Relaxed structures: Au2Pb with Ag on 3 of 16 Au sites and Bi on 2 of 8 Pb sites

The cell and atoms relaxed within their starting symmetry. The learned potential PET-MAD chose the sites of any additives.

The crystal (Ag3Au13Bi2Pb6), relaxed in r2SCAN:
24
Lattice="5.6356 -0.0149 0.0048 -0.0213 8.0423 0.0078 0.0095 0.0108 11.4472" pbc="T T T"
Bi 2.894 0.994 1.434
Pb 0.068 3.017 1.433
Au 4.45 5.814 1.401
Au 1.627 6.258 1.489
Au 2.718 4.033 2.866
Au 5.42 8.027 2.867
Au 1.577 1.814 4.237
Au 4.392 2.194 4.319
Pb 0.033 5.017 4.279
Pb 2.839 7.035 4.327
Au 2.7 3.993 5.743
Au 0.019 8.026 5.723
Pb 5.602 3 7.142
Au 4.113 6.127 7.107
Pb 2.787 0.983 7.183
Ag 1.298 5.925 7.251
Au 0.048 0.041 8.572
Au 3.003 3.998 8.582
Au 1.178 2.244 9.959
Bi 5.545 5.024 10.028
Pb 2.734 7.033 10.024
Au 3.988 1.809 10.105
Ag 0.057 0.023 11.44
Ag 2.771 4.054 11.447
